Relaxed structures from a DFT study of the etch step *Hf + *OH + HCl(g) + H2O(g) → *Hf-Cl + H2O(g) + H2O(g) (HCl turning OH into H2O, with H2O as the proton's relay) on hydroxylated monoclinic HfO2(-111), with 2.3 terminal OH, 2.3 bridging OH and 2.3 H2O per nm²

They can include metastable forms and reference structures, such as a clean host or a free molecule. Learned potentials proposed many of the starting structures, and made any amorphous part.

A slab (ClH23Hf36O83), relaxed in r2SCAN+rVV10 with the first 54 atoms held:
143
Lattice="11.8704 0 0 -4.9449 11.0328 0 0 0 27.5" pbc="T T F"
H 5.78 0.34 6
H 0.18 4.02 6
H 6.44 7.68 6
H 2.74 1.61 6.15
H 2.27 3.11 6.2
H 9.01 5.28 6.15
H 8.53 6.77 6.2
H 3.4 8.96 6.15
H 2.93 10.46 6.2
O 3.08 2.51 6.25
O -2.52 6.18 6.25
O 3.75 9.86 6.25
O 6.57 0.34 6.55
O 0.96 4.02 6.55
O 7.23 7.68 6.55
H 7.35 2.44 6.78
H 1.75 6.11 6.78
H -3.86 9.79 6.77
O 7.87 3.13 7.22
O 2.26 6.81 7.22
O -3.34 10.49 7.22
O 10.63 0.48 7.78
O 5.03 4.15 7.78
O -0.58 7.83 7.78
O 4.21 0.47 7.93
O -1.4 4.15 7.94
O 4.87 7.82 7.94
Hf 9.51 2.27 8.34
Hf 3.91 5.95 8.34
Hf -1.7 9.63 8.34
Hf 3.78 2.55 8.42
Hf -1.83 6.22 8.42
Hf 4.44 9.9 8.42
O 8.24 0.68 8.49
O 2.63 4.35 8.49
O -2.97 8.03 8.48
Hf 6.25 0.12 8.6
O 1.75 1.95 8.56
Hf 0.65 3.8 8.6
O 8.02 5.63 8.57
Hf 6.91 7.47 8.6
O 2.41 9.31 8.56
Hf 0.5 0.4 8.9
Hf 6.77 4.07 8.9
Hf 1.16 7.75 8.9
O 5.82 2.09 9.2
O 0.21 5.77 9.2
O 6.48 9.45 9.2
O -0.58 2.23 9.48
O 5.68 5.91 9.48
O 0.08 9.59 9.48
O 8.48 3.11 9.81
O 2.87 6.79 9.81
O -2.73 10.47 9.81
O 3.746 2.862 10.458
O -1.865 6.536 10.462
O 4.4 10.2 10.458
O 6.621 0.163 10.84
O 1.017 3.844 10.839
O 7.278 7.512 10.846
O 0.203 0.293 11.026
O 6.472 3.978 11.023
O 0.861 7.651 11.022
Hf 5.462 1.997 11.362
Hf -0.146 5.674 11.36
Hf 6.125 9.35 11.363
O 4.204 0.419 11.595
Hf -0.259 2.295 11.617
O -1.401 4.091 11.584
Hf 6 5.977 11.64
O 4.869 7.763 11.61
Hf 0.395 9.654 11.621
O 9.655 1.676 11.826
Hf 8.514 3.478 11.8
O 4.049 5.369 11.84
Hf 2.9 7.169 11.809
O -1.56 9.042 11.823
Hf -2.703 10.845 11.812
Hf 8.394 0.096 12.039
Hf 2.789 3.783 12.041
Hf -2.813 7.466 12.046
O 1.78 1.811 12.389
O 8.041 5.48 12.392
O 2.422 9.164 12.396
O 7.235 1.94 12.568
O 1.631 5.624 12.571
O -3.974 9.293 12.571
O 4.516 2.927 12.939
O -1.1 6.591 12.945
O 5.15 10.233 12.944
O -0.224 2.694 13.616
O 0.415 10.029 13.633
O 6.061 6.358 13.688
O 8.849 3.551 13.924
O 3.238 7.245 13.942
O -2.366 10.906 13.943
O 8.04 0.011 14.187
O 2.436 3.683 14.187
O -3.18 7.355 14.208
Hf 1.484 1.704 14.516
Hf 7.802 5.354 14.484
Hf 2.131 9.077 14.525
O 0.197 0.162 14.702
Hf 7.594 1.974 14.8
O 6.516 3.829 14.839
Hf 1.996 5.652 14.805
O 0.903 7.504 14.84
Hf -3.603 9.355 14.813
O 5.611 1.421 14.911
O 0.026 5.094 14.931
Hf 4.474 3.236 14.972
Hf -1.124 6.91 14.979
O 6.298 8.775 15.015
Hf 5.137 10.601 14.979
Hf -1.255 3.509 15.094
Hf 4.955 7.219 15.103
Hf -0.618 10.867 15.114
O -1.546 8.945 15.439
O 9.636 1.643 15.463
O 4.036 5.316 15.45
O 3.228 1.642 15.623
O -2.363 5.285 15.622
O 3.872 9.001 15.635
O 0.378 2.626 16.195
O 1.043 10.017 16.204
H 1.56 10.715 16.645
H 0.903 3.295 16.665
O 7.273 1.713 16.845
Cl 6.687 6.301 16.777
O -3.691 9.854 16.808
O 1.697 5.439 16.856
O 5.153 3.251 17.144
O 5.836 10.768 17.116
H 10.957 0.683 17.209
H 5.955 2.643 17.195
H 0.383 6.337 17.2
O -0.438 6.924 17.153
H 6.766 10.343 17.157
H 5.509 4.142 17.285
H -0.11 7.825 17.283
H 8.057 1.72 17.4
H 2.486 5.444 17.404
H -3.113 9.409 17.43

A slab (ClH23Hf36O83), relaxed in r2SCAN+rVV10 with the first 54 atoms held:
143
Lattice="11.8704 0 0 -4.9449 11.0328 0 0 0 27.5" pbc="T T F"
H 5.781 0.335 6.001
H 0.175 4.016 6.001
H 6.436 7.677 6
H 2.74 1.61 6.149
H 3.403 8.965 6.148
O 3.085 2.509 6.249
H 2.27 3.106 6.204
H 9.008 5.277 6.155
H 8.532 6.772 6.205
O 3.746 9.864 6.249
H 2.931 10.46 6.204
O -2.521 6.178 6.25
O 6.57 0.337 6.549
O 7.226 7.679 6.548
O 0.965 4.016 6.55
H 7.351 2.435 6.778
H 1.745 6.111 6.779
H -3.86 9.795 6.774
O 7.866 3.129 7.224
O 2.26 6.805 7.224
O -3.345 10.486 7.223
O 10.631 0.476 7.784
O 5.025 4.154 7.785
O -0.58 7.831 7.784
O 4.208 0.469 7.934
O -1.397 4.146 7.936
O 4.867 7.824 7.935
Hf 9.511 2.274 8.338
Hf 3.906 5.952 8.338
Hf -1.699 9.63 8.337
Hf 3.778 2.548 8.42
Hf -1.828 6.225 8.42
Hf 4.438 9.903 8.42
O 8.237 0.675 8.486
O 2.632 4.353 8.487
O -2.974 8.031 8.483
Hf 6.253 0.118 8.597
O 1.75 1.951 8.561
Hf 0.649 3.796 8.598
O 8.016 5.628 8.565
Hf 6.913 7.473 8.598
O 2.41 9.307 8.561
Hf 0.501 0.396 8.899
Hf 6.766 4.074 8.9
Hf 1.161 7.751 8.899
O 5.815 2.093 9.198
O 0.21 5.771 9.199
O 6.476 9.449 9.198
O -0.583 2.231 9.48
O 5.682 5.909 9.48
O 0.077 9.586 9.479
O 8.479 3.11 9.806
O 2.873 6.789 9.806
O -2.731 10.466 9.805
O 3.745 2.841 10.451
O -1.864 6.524 10.47
O 4.398 10.214 10.453
O 6.62 0.16 10.834
O 7.285 7.511 10.842
O 1.011 3.862 10.851
O 0.196 0.296 11.026
O 6.468 3.971 11.024
O 0.867 7.644 11.02
Hf 5.475 1.985 11.356
Hf -0.16 5.676 11.351
Hf 6.128 9.359 11.354
O 4.208 0.409 11.6
O -1.408 4.095 11.597
Hf 5.996 5.969 11.619
O 4.866 7.769 11.559
Hf 0.392 9.649 11.617
Hf -0.271 2.309 11.668
O 9.655 1.683 11.85
Hf 8.513 3.483 11.827
O 4.028 5.366 11.823
Hf 2.923 7.197 11.786
O -1.561 9.028 11.812
Hf -2.705 10.839 11.807
Hf 8.391 0.097 12.04
Hf 2.805 3.754 12.013
Hf -2.823 7.463 12.052
O 1.77 1.806 12.364
O 8.028 5.486 12.397
O 2.421 9.171 12.385
O 7.237 1.936 12.564
O 1.621 5.633 12.596
O -3.977 9.292 12.553
O 4.512 2.898 12.928
O 5.142 10.232 12.933
O -1.054 6.59 12.981
O 5.978 6.338 13.634
O 0.408 9.976 13.637
O -0.217 2.731 13.681
O 3.231 7.262 13.9
O -2.36 10.895 13.929
O 8.839 3.554 13.982
O 2.459 3.67 14.151
O -3.187 7.381 14.171
O 3.068 11.025 14.188
Hf 1.481 1.689 14.497
Hf 7.735 5.385 14.504
Hf 2.147 9.074 14.537
Hf 1.98 5.655 14.634
O 0.216 0.115 14.713
Hf 7.611 1.985 14.797
O 6.459 3.84 14.781
Hf -3.618 9.333 14.801
O 5.614 1.424 14.924
Hf 4.464 3.211 14.971
Hf -1.116 6.943 15.002
O 0.94 7.483 15.019
O 6.275 8.751 14.968
Hf 5.133 10.593 14.965
Hf 4.968 7.196 15.118
Hf -0.606 10.861 15.103
O 0.125 5.106 15.211
Hf -1.275 3.513 15.284
O 9.646 1.581 15.389
O -2.368 5.374 15.522
O -1.553 8.972 15.451
O 3.228 1.617 15.623
O 3.842 5.361 15.558
O 3.874 8.979 15.642
O 0.461 2.484 16.136
O 6.6 6.274 16.2
O 1.063 10.039 16.195
H 7.115 6.909 16.719
H 1.58 10.711 16.665
O 7.33 1.952 16.842
O -3.864 9.312 16.854
H 0.767 2.751 17.004
H 6.028 2.77 17.15
O 5.154 3.301 17.115
O 5.808 10.673 17.12
H 6.679 10.168 17.195
H 10.951 0.571 17.297
H 5.408 4.222 17.269
O -1.022 6.808 17.3
H 8.106 2.126 17.389
H -3.067 9.257 17.388
H -1.167 5.88 17.588
Cl -1.633 3.665 17.834
H -0.248 7.152 17.757
